Relaxed structures: Im-3m K(110) on Fm-3m K2Pt(111)

6 cells of K(110) on 5 of K2Pt(111), with [1-1-1] along [1-21]; the film is strained by +2.0% and −0.1% in the plane and −0.6% along its normal. The learned potential PET-MAD placed the film on the substrate, for up to three pairs of terminations. DFT then relaxed up to 6 Å on each side of the interface, with the rest of the substrate held and the rest of the film rigid, and the same atoms of each slab alone.

The interface (K84Pt30), relaxed in r2SCAN+rVV10:
114
Lattice="0 9.1797 0 -13.2498 -4.5899 0 0 0 50.4" pbc="T T F"
K -13.242 -4.576 6.631
K -10.592 0.014 6.631
K -5.292 0.014 6.631
K -7.942 4.604 6.631
K -2.642 4.604 6.631
Pt -10.595 -3.047 7.789
Pt -13.245 1.543 7.789
Pt -7.945 1.543 7.789
Pt -2.645 1.543 7.789
Pt -5.295 6.133 7.789
K -13.24 -1.517 8.868
K -7.94 -1.517 8.868
K -10.59 3.073 8.868
K -5.29 3.073 8.868
K -2.64 7.663 8.868
K -10.599 -3.058 11.021
K -7.949 1.532 11.021
K -2.649 1.532 11.021
K -5.299 6.122 11.021
K 0.001 6.122 11.021
Pt -7.95 -1.53 12.089
Pt -10.6 3.06 12.089
Pt -5.3 3.06 12.089
Pt 0 3.06 12.089
Pt -2.65 7.65 12.089
K -10.6 0 13.171
K -5.3 0 13.171
K 0 0 13.171
K -7.95 4.59 13.171
K -2.65 4.59 13.171
K -7.95 -1.53 15.335
K -10.6 3.06 15.335
K -5.3 3.06 15.335
K 0 3.06 15.335
K -2.65 7.65 15.335
Pt -10.6 0 16.417
Pt -5.3 0 16.417
Pt 0 0 16.417
Pt -7.95 4.59 16.417
Pt -2.65 4.59 16.417
K -10.6 -3.06 17.498
K -7.95 1.53 17.498
K -2.65 1.53 17.498
K -5.3 6.12 17.498
K 0 6.12 17.498
K -10.6 0 19.662
K -5.3 0 19.662
K 0 0 19.662
K -7.95 4.59 19.662
K -2.65 4.59 19.662
Pt -10.6 -3.06 20.744
Pt -7.95 1.53 20.744
Pt -2.65 1.53 20.744
Pt -5.3 6.12 20.744
Pt 0 6.12 20.744
K -7.95 -1.53 21.826
K -10.6 3.06 21.826
K -5.3 3.06 21.826
K 0 3.06 21.826
K -2.65 7.65 21.826
K -10.6 -3.06 23.989
K -7.95 1.53 23.989
K -2.65 1.53 23.989
K -5.3 6.12 23.989
K 0 6.12 23.989
Pt -7.95 -1.53 25.071
Pt -10.6 3.06 25.071
Pt -5.3 3.06 25.071
Pt 0 3.06 25.071
Pt -2.65 7.65 25.071
K -10.589 0 26.121
K -5.311 0.002 26.132
K -13.247 4.587 26.073
K -7.944 4.589 26.109
K -2.646 4.584 26.087
K -7.964 -1.576 28.224
K -13.203 -1.535 28.22
K -10.589 3.081 28.238
K -2.712 7.66 28.241
K -5.32 3.075 28.257
Pt -0.009 -0.002 29.357
Pt -2.654 4.591 29.362
Pt -10.583 -0.048 29.507
Pt -7.971 4.624 29.521
Pt -5.342 -0.032 29.551
K -7.962 1.524 29.992
K -2.585 1.573 30.005
K -0.029 6.16 29.954
K -10.661 -3.113 30.215
K -5.274 6.069 30.201
K -7.83 -1.502 32.435
K -11.578 -0.051 32.713
K -13.18 4.543 32.696
K -2.811 4.847 32.65
K -4.516 0.566 32.77
K -8.296 3.67 32.783
K -10.283 -3.006 36.225
K -1.466 2.671 36.293
K -5.792 4.474 36.259
K -1.738 7.315 36.316
K -10.474 1.658 36.431
K -6.22 -0.107 36.537
K -8.15 -1.773 40.048
K -12.567 -0.243 40.048
K -3.733 1.287 40.048
K -8.15 2.817 40.048
K -12.567 4.347 40.048
K -3.733 5.877 40.048
K -10.357 -3.304 43.769
K -5.94 -0.244 43.769
K -10.357 1.286 43.769
K -1.524 2.816 43.769
K -5.94 4.346 43.769
K -1.524 7.406 43.769

The strained slab of Im-3m K(110) alone (K24), relaxed in r2SCAN+rVV10:
24
Lattice="0 9.1797 0 -13.2498 -4.5899 0 0 0 25.6" pbc="T T F"
K -7.959 2.576 7.233
K -7.907 -2.017 7.276
K -12.344 -0.513 7.262
K -3.56 1.034 7.269
K -12.379 4.083 7.254
K -3.492 5.627 7.274
K -10.363 -3.273 10.949
K -1.544 2.859 10.945
K -5.941 -0.225 10.976
K -10.36 1.316 10.954
K -5.965 4.369 10.964
K -1.513 7.441 10.968
K -8.15 -1.773 14.646
K -12.567 -0.243 14.646
K -3.733 1.287 14.646
K -8.15 2.817 14.646
K -12.567 4.347 14.646
K -3.733 5.877 14.646
K -10.357 -3.304 18.367
K -5.94 -0.244 18.367
K -10.357 1.286 18.367
K -1.524 2.816 18.367
K -5.94 4.346 18.367
K -1.524 7.406 18.367
